Relaxed point defects in Ga2Ti2O7 (P21/c)

Each is one defect in a periodic cell, named by the atoms that it adds and removes. Nearby atoms may have rearranged, and its site needn't be the most stable one. Unless it was free, the lattice is the bulk crystal's, which may come from another functional.

One O vacancy (Ga16O55Ti16, charge +2), loosely relaxed in r2SCAN:
87
Lattice="-1.7323 0 10.7679 9.5487 0 5.4843 -0.8662 9.8133 5.384" pbc="T T T"
O 0.329 2.05 1.919
O 3.118 0.017 2.087
Ga 1.175 2.188 3.58
O 4.972 2.678 4.632
O -0.266 2.823 4.624
O 2.847 4.872 4.591
O -0.484 0.2 4.943
O 2.076 2.083 5.232
O 1.365 7.715 5.516
Ti 3.409 1.094 6.22
O 0.648 4.953 6.221
Ga 0.81 3.134 6.303
Ga 5.949 3.085 6.294
O 5.779 4.916 6.306
Ti 8.53 1.136 6.425
O -0.615 2.174 7.199
Ti -0.299 6.069 7.198
O 4.571 2.11 7.255
Ti 4.85 6.037 7.3
Ga 2.299 7.992 7.251
O 1.69 2.78 8
O 6.887 2.758 8.003
O 3.869 4.83 8.197
O 9 4.861 8.223
O 0.931 7.054 8.233
O 6.043 7.15 8.324
Ga 0.305 1.796 8.91
Ga 5.481 1.802 8.95
O 3.33 7.546 8.892
Ti 2.853 3.711 9.159
Ti 7.925 3.771 9.2
Ti 4.611 8.633 9.739
O -1.082 2.676 9.933
Ga 1.903 6.725 9.926
O 4.117 2.613 10.024
Ga 7.085 6.806 10.02
O 1.916 4.894 10.078
O 7.068 4.997 10.092
Ti -1.127 8.245 10.353
O 6.579 2.279 10.623
O 3.562 9.785 10.631
O 1.279 2.105 10.657
O 0.519 7.71 10.891
O 5.681 7.706 10.986
Ti 7.904 1.241 11.475
O 4.88 4.86 11.509
Ga -0.106 3.062 11.578
O -0.342 4.883 11.621
O 2.807 7.091 11.626
Ga 5.086 3.044 11.672
O 8.069 7.146 11.692
Ti 2.372 1.146 11.869
O 7.029 0.009 12.362
Ti 4.095 6.07 12.491
Ti -1.215 5.997 12.642
O 1.65 9.788 12.611
O 3.63 2.233 12.732
Ga 1.467 7.964 12.677
Ga 6.654 7.992 12.697
O 6.77 9.809 12.8
O 0.886 2.862 13.31
O 5.994 2.823 13.408
O 8.201 4.877 13.55
O 3.197 5.003 13.618
O 0.049 6.993 13.604
O 5.284 7.019 13.619
O -0.656 9.785 14.219
Ga 4.656 1.822 14.376
Ti 2.136 3.804 14.395
O 7.601 7.514 14.403
O 2.368 7.659 14.378
Ti 7.213 3.738 14.512
O 4.505 9.794 14.461
Ti -1.582 8.667 15.207
Ga 6.044 6.638 15.333
Ga 0.995 6.707 15.357
Ti 3.552 8.663 15.404
O 6.367 4.884 15.581
O 5.617 2.135 16.104
O 4.833 7.627 16.398
O 2.531 9.757 16.399
O 1.961 7.069 17.03
O 7.315 7.264 17.052
Ga 5.671 8.1 18.115
O 3.854 9.804 19.565
O 6.721 7.637 19.695
O 6.909 9.811 21.591

One O vacancy (Ga16O55Ti16, charge +1, atomic moments summing to 0.7 μB), loosely relaxed in r2SCAN:
87
Lattice="-1.7323 0 10.7679 9.5487 0 5.4843 -0.8662 9.8133 5.384" pbc="T T T"
O 0.211 2.168 1.875
Ga 1.157 1.695 3.575
O -0.242 2.722 4.619
O 4.982 2.673 4.628
O 2.765 4.904 4.603
O -0.555 0.153 5.068
O 2.207 2.218 5.261
O 1.359 7.706 5.531
Ti 3.418 1.132 6.243
Ga 0.828 3.141 6.242
O 0.596 4.956 6.214
Ga 5.979 3.097 6.276
Ti 8.535 1.154 6.392
O 2.486 0.017 7.24
O -0.604 2.207 7.22
Ti -0.323 6.069 7.209
O 4.607 2.129 7.261
Ti 4.875 6.05 7.269
Ga 2.292 7.972 7.257
O 7.627 0.003 7.381
O 2.305 9.803 7.436
O 1.701 2.811 7.985
O 6.92 2.771 7.993
O 3.88 4.85 8.155
O 9.046 4.911 8.21
O 0.907 7.062 8.248
O 6.072 7.128 8.303
O 0.228 0.004 8.841
Ga 0.325 1.835 8.912
Ga 5.516 1.82 8.945
O 3.321 7.547 8.894
Ti 2.872 3.731 9.131
Ti 8.036 3.739 9.169
Ti 4.59 8.648 9.753
O -1.074 2.688 9.948
Ga 1.901 6.74 9.939
O 4.139 2.649 9.996
Ga 7.092 6.773 10.02
O 1.964 4.913 10.075
O 7.137 4.954 10.065
Ti -1.128 8.231 10.334
O 6.566 2.26 10.631
O 1.283 2.124 10.651
O 3.525 9.768 10.661
O 0.512 7.692 10.913
O 5.696 7.721 10.954
Ti 7.872 1.258 11.549
O 4.881 4.883 11.547
Ga -0.112 3.052 11.637
O -0.256 4.89 11.638
O 2.804 7.101 11.642
Ga 5.103 3.065 11.653
O 8.029 7.124 11.716
Ti 2.378 1.161 11.851
O 6.969 0.036 12.442
Ti -1.154 6.015 12.626
Ti 3.983 5.997 12.558
O 3.688 2.192 12.685
Ga 1.469 8.01 12.68
Ga 6.596 7.999 12.682
O 0.882 2.732 13.304
O 6.015 2.844 13.397
O 3.039 4.876 13.582
O 8.207 4.892 13.608
O 5.197 7.012 13.604
O 0.051 7.056 13.623
O 4.69 0.011 14.214
Ga 4.655 1.847 14.348
O 7.511 7.525 14.404
O 2.396 7.649 14.361
O 4.535 9.804 14.431
Ti 1.975 3.713 14.47
Ti 7.211 3.734 14.542
Ti -1.556 8.68 15.201
Ga 5.995 6.631 15.291
Ga 1 6.729 15.351
Ti 3.571 8.684 15.379
O 6.352 4.897 15.594
O 5.645 2.171 16.057
O -2.575 9.812 16.142
O 2.537 9.798 16.32
O 4.846 7.646 16.391
O 4.062 4.926 17.038
O 1.972 7.088 17.018
O 7.341 7.289 17.076
Ga 5.721 8.086 18.11
O 6.719 7.66 19.724

One Ga vacancy (Ga15O56Ti16, charge -3), loosely relaxed in r2SCAN:
87
Lattice="-1.7323 0 10.7679 9.5487 0 5.4843 -0.8662 9.8133 5.384" pbc="T T T"
O -0.015 2.512 1.888
O 3.605 0 2.168
O 4.93 2.565 4.662
O -0.489 2.701 4.769
O -0.608 0.036 4.992
O 2.366 2.42 5.298
O 9.528 0.166 5.579
O 1.235 7.773 5.633
Ti 3.482 1.223 6.172
Ga 0.807 3.025 6.171
O 0.558 4.85 6.154
O 5.688 4.931 6.225
Ga 5.943 3.119 6.276
Ti 8.456 1.247 6.571
O 2.471 0.091 7.103
O -0.52 2.041 7.207
Ti -0.35 5.919 7.186
Ti 4.809 6.139 7.187
O 4.552 2.238 7.314
Ga 2.005 8.103 7.473
O 6.967 2.68 7.937
O 1.64 2.862 8.047
O 3.819 4.987 8.137
O 0.362 9.091 8.194
O 0.948 6.615 8.332
O 6.001 7.14 8.282
O 5.351 0.028 8.913
Ti 8.338 3.661 8.949
Ga 0.286 1.835 8.954
Ga 5.56 1.852 8.968
O 3.176 7.595 9.031
Ti 2.912 3.754 9.075
Ti -0.558 8.527 9.55
O 7.188 4.857 9.723
Ti 4.598 8.62 9.752
O -1.105 2.723 9.953
O 4.182 2.755 9.968
Ga 7.06 6.649 9.987
Ga 1.914 6.601 10.079
O 2.135 4.792 10.265
O 1.148 2.041 10.695
O 6.453 2.065 10.698
O 3.397 0.166 10.795
O 3.686 9.761 10.777
O 0.536 7.687 10.871
O 5.701 7.66 10.933
Ti 7.939 1.165 11.474
O -0.306 4.944 11.47
Ga 5.167 3.049 11.679
Ga -0.183 3.1 11.708
O 5.001 4.878 11.724
O 7.999 7.015 11.691
O 2.779 6.993 11.808
Ti 2.395 1.272 11.879
O 7.035 0.003 12.478
Ti -1.103 6.121 12.524
Ga 1.441 8.08 12.642
O 3.782 2.198 12.671
Ga 6.608 7.917 12.701
Ti 3.993 5.917 12.764
O 6.768 9.742 12.833
O 1.1 2.897 13.118
O 6.033 2.77 13.459
O 8.111 4.753 13.492
O 0.032 7.194 13.582
O -1.824 5.024 13.706
O 5.211 7.026 13.7
O 3.155 4.788 13.828
O -0.694 9.804 14.33
Ga 4.634 1.813 14.374
O 7.595 7.443 14.375
O 2.314 7.754 14.398
Ti 1.808 3.665 14.587
Ti 7.14 3.727 14.592
O 0.937 5.057 15.253
Ti -1.699 8.757 15.321
Ti 3.539 8.784 15.344
Ga 6.146 6.757 15.448
Ga 0.899 6.873 15.387
O 6.238 4.926 15.535
O 5.606 2.168 16.089
O 4.739 7.732 16.388
O 1.83 7.181 17.086
O 7.064 7.062 17.153
Ga 5.717 8.073 18.111
O 3.863 9.798 19.613
O 6.614 7.742 19.823

One Ga vacancy (Ga15O56Ti16, charge -2, atomic moments summing to 0.9 μB), loosely relaxed in r2SCAN:
87
Lattice="-1.7323 0 10.7679 9.5487 0 5.4843 -0.8662 9.8133 5.384" pbc="T T T"
O 0.031 0.142 0.145
O 0.004 2.488 1.9
O 3.469 0.038 2.156
O 4.931 2.567 4.658
O -0.491 2.7 4.778
O -0.519 0.074 4.995
O 2.374 2.427 5.277
O 1.262 7.753 5.616
Ti 3.487 1.225 6.162
Ga 0.823 3.044 6.16
O 0.566 4.875 6.171
Ga 5.957 3.095 6.268
Ti 8.474 1.242 6.568
O 2.453 0.094 7.072
O -0.54 2.085 7.215
Ti -0.371 5.944 7.171
Ti 4.854 6.123 7.175
O 4.565 2.225 7.31
Ga 2.16 8.061 7.377
O 6.97 2.67 7.943
O 1.661 2.851 8.01
O 3.826 4.982 8.096
O 0.375 8.867 8.187
O 0.924 6.751 8.316
O 6.005 7.136 8.298
O 0.179 0.003 8.932
Ga 0.298 1.845 8.944
O 5.344 0.021 8.967
Ga 5.554 1.846 8.973
Ti 8.318 3.67 8.952
O 3.199 7.601 9.012
Ti 2.916 3.757 9.052
Ti -0.65 8.462 9.665
O 7.186 4.857 9.753
Ti 4.613 8.63 9.754
O -1.107 2.707 9.952
O 4.181 2.766 9.965
Ga 7.055 6.656 9.996
Ga 1.933 6.651 10.09
O 2.093 4.838 10.175
O 1.183 2.09 10.655
O 6.46 2.102 10.7
O 3.36 0.151 10.841
O 3.691 9.762 10.769
O 0.486 7.647 10.902
O 5.701 7.672 10.946
Ti 7.938 1.216 11.477
O -0.314 4.937 11.476
Ga -0.18 3.097 11.699
Ga 5.148 3.07 11.679
O 4.968 4.896 11.718
O 7.976 7.018 11.708
O 2.767 7.014 11.805
Ti 2.366 1.302 11.886
Ti -1.112 6.111 12.524
O 3.776 2.204 12.673
Ga 6.577 7.929 12.709
Ga 1.435 8.092 12.669
Ti 3.976 5.926 12.771
O 6.798 9.743 12.87
O 1.111 2.876 13.093
O 6.041 2.769 13.443
O 8.138 4.779 13.518
O 0.022 7.191 13.584
O -1.842 5.024 13.707
O 5.202 7.025 13.715
O 3.136 4.801 13.834
Ga 4.638 1.817 14.366
O 7.554 7.436 14.426
O 2.319 7.752 14.395
Ti 1.808 3.648 14.573
Ti 7.151 3.716 14.584
O 0.93 5.031 15.258
Ti -1.668 8.76 15.317
Ga 0.904 6.845 15.356
Ti 3.516 8.781 15.384
O 6.242 4.898 15.534
Ga 6.086 6.718 15.472
O 5.612 2.135 16.085
O 4.705 7.702 16.426
O 4.003 4.915 16.997
O 7.062 7.071 17.143
O 1.866 7.178 17.057
O 6.204 9.81 17.809
Ga 5.723 8.075 18.126
O 3.858 9.8 19.588
O 6.612 7.758 19.837

One Ti vacancy (Ga16O56Ti15, charge -4), loosely relaxed in r2SCAN:
87
Lattice="-1.7323 0 10.7679 9.5487 0 5.4843 -0.8662 9.8133 5.384" pbc="T T T"
O 0.271 2.229 1.808
Ga 1.167 1.763 3.522
O 6.219 0.003 3.574
O -0.047 2.92 4.42
O 5.019 2.602 4.599
O 2.882 4.849 4.687
O 2.112 1.992 5.301
O 1.207 7.599 5.869
Ga 0.727 3.086 6.16
Ti 8.649 1.114 6.32
Ga 6 3.021 6.253
O 0.78 4.915 6.299
Ti 3.242 1.081 6.498
Ti 5.127 6.112 6.994
Ti -0.146 6.186 7.12
O 7.605 0.001 7.233
O 4.492 2.246 7.314
O -0.704 2.43 7.298
Ga 2.297 7.897 7.511
O 2.368 9.761 7.466
O 1.78 2.635 7.866
O 6.893 2.697 7.942
O 4.23 4.944 8.02
O -1.246 5.044 8.007
O 6.296 6.979 8.172
O 0.924 6.895 8.507
Ti 3.134 3.7 8.739
O 0.025 0.143 8.754
Ti 8.186 3.875 8.837
O 3.457 7.607 8.934
Ga 5.591 1.791 8.97
Ga 0.336 1.932 8.953
O -0.038 9.781 8.983
O 2.187 4.743 9.724
O 4.154 2.692 9.917
O -1.053 2.879 9.929
Ti 4.447 8.657 9.946
O 7.264 4.912 10.012
Ga 7.102 6.71 9.971
Ti -0.966 8.674 10.086
Ga 1.214 6.17 10.426
O 1.178 2.057 10.721
O 6.434 2.137 10.716
O 5.686 7.628 10.936
O 3.401 9.766 10.947
O 8.658 0.332 10.974
O 0.367 7.821 11.071
O 0.235 5.052 11.509
Ga 5.027 3.099 11.61
Ga -0.106 3.302 11.644
O 4.89 4.921 11.641
O 2.574 6.874 11.707
O 8.04 7.09 11.667
Ti 2.346 1.105 11.819
Ti 7.552 1.288 11.957
O 3.71 2.139 12.633
Ti 3.963 6.06 12.641
Ga 6.663 7.978 12.643
O 6.642 0.008 12.769
Ga 1.242 7.905 12.793
O 1.615 9.714 12.945
O 6.088 2.753 13.319
O 0.887 2.707 13.377
O 3.125 4.779 13.586
O 5.243 7.073 13.612
O -0.03 7.424 14.1
Ga 4.712 1.801 14.317
Ti 7.308 3.839 14.349
O 2.494 7.416 14.324
O 7.601 7.683 14.307
O 4.509 9.786 14.392
Ti 2.047 3.682 14.487
Ti -1.394 8.583 15.128
O 6.351 4.97 15.284
Ti 3.507 8.616 15.292
Ga 6.192 6.801 15.37
Ga 0.928 6.678 15.51
O 5.688 2.113 16.012
O 2.377 9.766 16.144
O -2.418 9.784 16.186
O 4.614 7.544 16.353
O 4.139 4.836 16.777
O 7.168 7.563 16.781
O 1.937 7.109 17.057
Ga 5.952 7.982 18.08
O 7.078 4.902 18.452
O 6.739 7.732 19.827

One Ti vacancy (Ga16O56Ti15, charge -3, atomic moments summing to 0.8 μB), loosely relaxed in r2SCAN:
87
Lattice="-1.7323 0 10.7679 9.5487 0 5.4843 -0.8662 9.8133 5.384" pbc="T T T"
O 0.254 1.921 1.879
O 3.117 0.009 2.12
Ga 1.223 1.638 3.555
O -0.075 2.795 4.419
O 4.998 2.659 4.586
O 2.094 1.966 5.362
O -0.804 9.651 5.371
O 4.384 0.013 5.685
O 1.172 7.606 5.802
Ga 0.699 3.027 6.194
Ga 6.008 3.001 6.246
O 0.74 4.859 6.178
Ti 8.584 0.993 6.316
Ti 3.279 1.124 6.552
Ti -0.184 6.098 7.038
Ti 5.091 6.123 6.968
O -0.718 2.398 7.34
O 4.548 2.288 7.356
Ga 2.218 7.968 7.466
O 7.011 2.669 7.915
O 1.743 2.74 7.968
O -1.255 4.988 7.98
O 4.073 5.013 7.959
O 6.159 7.021 8.196
O 0.89 6.86 8.369
Ti 8.474 3.744 8.63
O 0.037 0.19 8.82
Ti 3.112 3.76 8.828
O 5.179 9.766 8.922
Ga 5.656 1.831 8.984
Ga 0.3 1.99 9.047
O 5.345 0.019 9.094
O 3.098 7.643 9.148
O -0.006 9.672 9.107
O 7.599 4.98 9.565
O 4.195 2.732 9.919
O 2.312 4.838 9.945
Ga 7.089 6.706 9.911
O -1.139 2.898 10.012
Ti 4.364 8.637 10.008
Ga 1.628 6.561 10.18
Ti -0.994 8.599 10.157
O 6.473 2.178 10.725
O 3.16 0.055 10.818
O 1.103 2.173 10.797
O 5.627 7.56 10.913
O 8.617 0.258 11.044
O 0.428 7.776 11.075
O 0.468 5.061 11.277
Ga 5.021 3.074 11.636
O 5.078 4.9 11.565
O 7.963 6.981 11.621
Ga -0.359 3.401 11.792
O 2.729 7.038 11.757
Ti 2.241 1.193 11.869
Ti 7.527 1.278 11.977
Ti 4.098 6.045 12.535
O 6.644 9.73 12.618
O 3.654 2.192 12.661
O -1.716 4.445 12.711
Ga 6.667 7.911 12.652
O 6.516 0.039 12.759
Ga 1.289 7.939 12.81
O 1.598 9.766 12.95
O 6.061 2.709 13.34
O 0.82 2.773 13.419
O 3.177 4.837 13.488
O 5.254 7.03 13.62
O -0.048 7.408 14.036
Ga 4.664 1.754 14.317
O 7.587 7.652 14.334
Ti 2.087 3.755 14.426
Ti 7.27 3.82 14.356
O 2.439 7.537 14.411
Ti -1.42 8.566 15.054
O 6.318 4.957 15.28
Ga 6.157 6.789 15.38
Ti 3.446 8.708 15.389
O 1.277 4.933 15.451
Ga 0.923 6.75 15.507
O 5.627 2.029 16.006
O 4.578 7.554 16.378
O 7.122 7.49 16.832
O 4.227 4.828 16.886
O 1.906 7.211 17.11
Ga 5.838 8.027 18.04
O 6.69 7.737 19.74

One interstitial O atom (Ga16O57Ti16, charge -2), loosely relaxed in r2SCAN:
89
Lattice="-1.7323 0 10.7679 9.5487 0 5.4843 -0.8662 9.8133 5.384" pbc="T T T"
O 0.237 2.116 1.88
Ga 1.141 1.676 3.585
O -0.147 2.764 4.518
O 5.016 2.645 4.624
O 2.774 4.792 4.697
O 2.124 2.013 5.331
O 1.402 7.683 5.522
Ti 8.696 1.191 6.197
Ga 0.782 3.085 6.219
O 0.534 4.904 6.229
Ga 5.976 3.076 6.287
O 3.656 6.954 6.321
Ti 3.32 1.084 6.463
O 7.667 0.118 7.143
O -0.608 2.26 7.243
Ti 5.013 6.045 7.182
O 4.584 2.185 7.326
Ti -0.366 6.025 7.254
Ga 2.297 7.904 7.288
O 1.767 2.721 7.94
O 6.895 2.911 8.039
O -1.303 4.85 8.238
O 4.103 4.858 8.185
O 0.919 6.974 8.243
O 6.159 7.072 8.261
O 0.215 0.056 8.721
Ga 0.264 1.888 8.936
Ga 5.569 1.947 9.031
Ti 2.956 3.735 9
O 3.246 7.592 9.005
O 0.082 9.666 9.042
O 5.629 0.146 9.092
Ti 8.135 3.829 9.125
O 1.967 4.864 9.891
Ti 4.484 8.666 9.91
O -1.125 2.691 10.006
O 4.111 2.699 10.042
Ga 1.875 6.695 10.033
O 7.249 4.984 10.116
Ga 7.109 6.807 10.059
Ti -0.935 8.607 10.066
O 1.292 2.02 10.649
O 6.524 2.337 10.731
O 8.559 0.195 10.857
O 5.72 7.742 10.94
O 3.459 9.789 10.862
O 0.412 7.554 10.97
Ti 2.587 1.005 11.616
Ga -0.045 2.965 11.661
Ga 5.099 3.154 11.734
O 4.925 4.975 11.67
O 2.806 6.932 11.735
O 7.962 7.103 11.823
Ti 7.594 1.294 11.884
O 0.111 4.768 11.878
Ti -1.155 5.935 12.308
O 3.761 2.084 12.623
Ga 1.428 7.814 12.719
Ga 6.549 8.117 12.731
O 6.674 0.083 12.786
O 1.688 9.652 12.82
Ti 4.097 5.961 12.878
O 0.836 2.546 13.425
O 6.112 2.779 13.42
O 2.884 4.717 13.462
O 4.92 7.58 13.548
O -0.062 7.026 13.648
Ga 4.698 1.857 14.328
O 4.562 0.035 14.394
O 5.548 5.235 14.379
O 2.426 7.411 14.379
O 7.442 7.65 14.43
Ti 1.951 3.624 14.485
Ti 7.023 3.992 14.737
Ti -1.426 8.629 15.085
Ti 3.829 8.569 15.059
Ga 0.982 6.627 15.358
Ga 6.225 6.585 15.523
O 5.727 2.352 16.029
O 2.646 9.638 16.024
O -2.387 9.763 16.117
O 7.243 5.12 16.253
O 4.831 7.621 16.369
O 4.179 4.905 16.933
O 7.329 7.474 17.098
Ga 5.819 8.072 18.104
O 0.809 9.726 18.053
O 7.379 4.996 18.943
O 6.71 7.689 19.808

One interstitial O atom (Ga16O57Ti16, charge -1, atomic moments summing to 0.9 μB), loosely relaxed in r2SCAN:
89
Lattice="-1.7323 0 10.7679 9.5487 0 5.4843 -0.8662 9.8133 5.384" pbc="T T T"
O 0.229 2.182 1.886
O 6.274 0.022 3.622
Ga 1.155 1.706 3.572
O -0.181 2.714 4.548
O 5.019 2.7 4.625
O 2.806 4.823 4.695
O 2.134 2.039 5.296
O 4.356 0.023 5.527
O 1.378 7.654 5.549
Ga 0.788 3.07 6.226
O 0.577 4.885 6.248
Ga 5.969 3.097 6.302
O 3.671 6.993 6.316
Ti 8.601 1.171 6.359
Ti 3.309 1.131 6.47
Ti -0.34 6.016 7.244
Ti 5.046 6.072 7.154
O 7.66 0.063 7.334
O -0.582 2.202 7.255
O 4.562 2.252 7.34
Ga 2.306 7.915 7.307
O 2.487 9.741 7.309
O 1.807 2.701 7.928
O 6.921 2.856 8.041
O -1.321 4.867 8.213
O 4.149 4.893 8.165
O 0.904 6.993 8.264
O 6.182 7.067 8.269
Ga 0.37 1.822 8.92
O 0.111 9.694 8.94
O 5.499 0.116 8.998
Ga 5.566 1.923 9.033
Ti 3.016 3.746 8.971
O 3.245 7.62 9.014
Ti 8.165 3.809 9.1
O 2.023 4.871 9.866
Ti -0.84 8.578 9.943
Ti 4.473 8.678 9.95
O -1.044 2.669 9.955
O 4.122 2.693 10.034
Ga 1.878 6.694 10.021
Ga 7.101 6.779 10.042
O 7.267 4.954 10.087
O 1.3 2.023 10.661
O 6.507 2.252 10.766
O 8.63 0.068 10.855
O 5.74 7.739 10.95
O 0.42 7.574 10.964
O 4.877 4.941 11.568
Ti 2.56 1.028 11.681
Ga -0.031 2.984 11.662
Ga 5.094 3.13 11.737
O 0.037 4.804 11.703
O 2.813 7.028 11.699
Ti 7.677 1.223 11.823
O 8.007 7.095 11.786
Ti -1.088 5.987 12.389
O 3.763 2.087 12.655
Ga 1.44 7.88 12.703
Ga 6.602 8.051 12.731
O 6.742 0.092 12.805
Ti 4.042 5.945 12.758
O 1.596 9.717 12.785
O 2.804 4.734 13.348
O 0.837 2.592 13.404
O 6.013 2.911 13.505
O -2.102 4.963 13.458
O 4.935 7.561 13.52
O 0.004 6.97 13.625
O 5.317 5.599 14.232
O -0.646 9.807 14.211
Ga 4.677 1.849 14.372
O 2.397 7.497 14.381
O 7.465 7.578 14.43
Ti 1.961 3.659 14.467
Ti 7.208 3.818 14.748
Ti 3.765 8.591 15.14
Ti -1.508 8.654 15.22
Ga 0.993 6.655 15.373
Ga 6.228 6.573 15.582
O 5.693 2.249 16.086
O 7.008 4.941 16.137
O 2.653 9.661 16.124
O -2.492 9.808 16.182
O 4.835 7.656 16.399
O 4.222 4.926 16.911
O 7.28 7.323 17.117
Ga 5.831 8.072 18.126
O 6.734 7.68 19.825

One interstitial O atom (Ga16O57Ti16, charge -3, atomic moments summing to 0.9 μB), loosely relaxed in r2SCAN:
89
Lattice="-1.7323 0 10.7679 9.5487 0 5.4843 -0.8662 9.8133 5.384" pbc="T T T"
O 0.258 2.088 1.877
Ga 1.141 1.663 3.595
O -0.128 2.758 4.516
O 5.029 2.646 4.618
O 2.784 4.784 4.7
O 2.13 1.999 5.346
O 1.389 7.683 5.544
Ti 8.72 1.194 6.173
Ga 0.779 3.086 6.215
O 0.56 4.901 6.235
Ga 5.996 3.077 6.279
O 3.639 6.947 6.331
Ti 3.319 1.082 6.484
O 7.667 0.13 7.112
Ti 5.021 6.051 7.164
O 4.584 2.192 7.319
O -0.609 2.269 7.253
Ti -0.38 6.011 7.262
Ga 2.277 7.883 7.312
O 2.541 9.705 7.3
O 1.779 2.701 7.94
O 6.903 2.905 8.01
O 4.117 4.862 8.171
O -1.284 4.862 8.253
O 0.91 6.965 8.276
O 6.143 7.091 8.251
O 0.214 0.056 8.71
Ga 0.265 1.886 8.941
Ga 5.597 1.956 9.016
Ti 2.973 3.731 8.98
O 3.236 7.582 9.024
O 5.638 0.157 9.104
Ti 8.149 3.852 9.12
O 0.078 9.656 9.068
O 1.984 4.849 9.881
Ti 4.47 8.672 9.905
O -1.12 2.668 10.019
O 4.129 2.706 10.024
O 7.215 4.998 10.107
Ga 1.858 6.678 10.054
Ga 7.103 6.81 10.062
Ti -0.957 8.607 10.093
O 1.296 2.001 10.65
O 6.535 2.347 10.714
O 8.561 0.218 10.879
O 5.711 7.759 10.926
O 3.451 9.791 10.869
O 0.39 7.544 10.997
Ti 2.577 0.984 11.621
Ga -0.03 2.966 11.67
Ga 5.1 3.162 11.717
O 4.909 4.984 11.669
O 2.788 6.922 11.748
O 7.94 7.105 11.832
Ti 7.581 1.317 11.894
O 0.173 4.746 11.909
Ti -1.135 5.934 12.249
O 3.745 2.083 12.599
Ga 1.425 7.806 12.745
Ga 6.543 8.131 12.723
O 6.653 0.097 12.782
Ti 4.105 5.956 12.907
O 1.719 9.642 12.859
O 0.852 2.511 13.438
O 6.093 2.773 13.37
O 2.887 4.7 13.463
O 4.898 7.616 13.518
O -0.059 7.067 13.696
Ga 4.7 1.863 14.3
O 4.534 0.043 14.376
O 5.525 5.267 14.381
O 2.442 7.382 14.396
O 7.416 7.688 14.433
Ti 1.952 3.614 14.484
Ti 7.007 3.971 14.764
Ti 3.832 8.568 15.044
Ti -1.412 8.61 15.067
Ga 0.966 6.622 15.365
Ga 6.241 6.587 15.539
O 5.744 2.358 15.999
O 2.635 9.631 16.013
O -2.374 9.748 16.105
O 7.292 5.15 16.236
O 4.808 7.618 16.361
O 4.186 4.908 16.917
O 7.296 7.514 17.095
Ga 5.806 8.087 18.103
O 7.36 4.978 18.917
O 6.694 7.703 19.81

One interstitial Ga atom (Ga17O56Ti16, charge +3), loosely relaxed in r2SCAN:
89
Lattice="-1.7323 0 10.7679 9.5487 0 5.4843 -0.8662 9.8133 5.384" pbc="T T T"
O -0.032 2.323 1.792
O 3.334 0.037 1.973
O 0.937 0.136 3.305
Ga 1.165 1.969 3.339
O 6.492 0.109 3.88
O -0.18 2.833 4.478
O 5.029 2.698 4.653
O 2.154 2.168 5.116
O -0.693 0.119 5.489
O 1.303 7.665 5.602
Ga 0.799 3.122 6.143
O 0.72 4.952 6.109
Ti 3.253 1.098 6.261
Ti 8.423 1.058 6.426
Ga 5.789 3.093 6.384
O 5.708 4.926 6.438
Ti -0.113 6.239 6.944
O 2.311 0.006 7.269
O 4.425 2.115 7.303
O -0.746 2.395 7.324
Ga 2.368 8.027 7.327
Ti 4.794 6.067 7.415
O 1.694 2.774 7.886
O 8.48 4.816 7.867
O 6.717 2.731 8.088
O 1.001 7.019 8.24
O 3.744 4.874 8.334
O 6.098 7.131 8.356
Ga 0.371 1.8 8.902
Ga 5.423 1.671 8.958
O 3.384 7.529 8.953
Ti 2.824 3.596 9.149
Ti 7.867 3.661 9.248
Ti -0.647 8.776 9.806
O -0.823 3.017 9.93
Ti 4.575 8.658 9.94
O 4.109 2.552 10.02
Ga 1.911 6.688 9.975
Ga 7.061 6.755 10.032
O 1.76 4.767 10.217
O 7.257 4.955 10.247
O 1.518 2.155 10.497
O 6.568 2.169 10.671
O 0.57 7.769 10.835
O 3.391 9.696 10.78
O 5.636 7.569 11.062
Ga 0.587 3.636 11.298
O 4.861 4.824 11.475
O 8.138 7.329 11.573
Ti 2.576 1.122 11.747
Ga 5.123 3.029 11.658
O 2.8 7.003 11.679
Ti 7.698 1.165 11.824
O -0.659 4.913 11.828
Ti 4.108 5.993 12.55
Ga 1.414 7.977 12.625
O 3.775 2.15 12.738
Ga 6.665 7.919 12.735
O 6.604 9.75 12.739
Ti -1.461 6.226 12.88
O 0.864 2.908 13.125
O 8.195 5.159 13.26
O 6.107 2.835 13.4
O 3.122 4.84 13.534
O 0.002 7.046 13.648
O 5.385 6.827 13.681
Ti 7.563 3.778 14.118
O 2.346 7.61 14.337
O 4.501 9.675 14.321
O -0.723 9.806 14.304
Ga 4.747 1.928 14.436
Ti 2.045 3.728 14.427
O 7.646 7.698 14.418
O 1.129 4.903 15.347
Ti 3.628 8.535 15.326
Ti -1.642 8.651 15.268
Ga 0.998 6.727 15.378
Ga 6.331 6.683 15.385
O 6.707 4.825 15.493
O 7.693 0.08 16.094
O 5.728 2.443 16.273
O 4.893 7.55 16.336
O 2.749 9.703 16.367
Ga 7.234 3.859 17.029
O 1.966 7.076 17.06
O 7.241 7.187 17.096
Ga 5.702 7.995 18.042
O 5.88 9.806 18.117
O 6.865 7.427 19.681
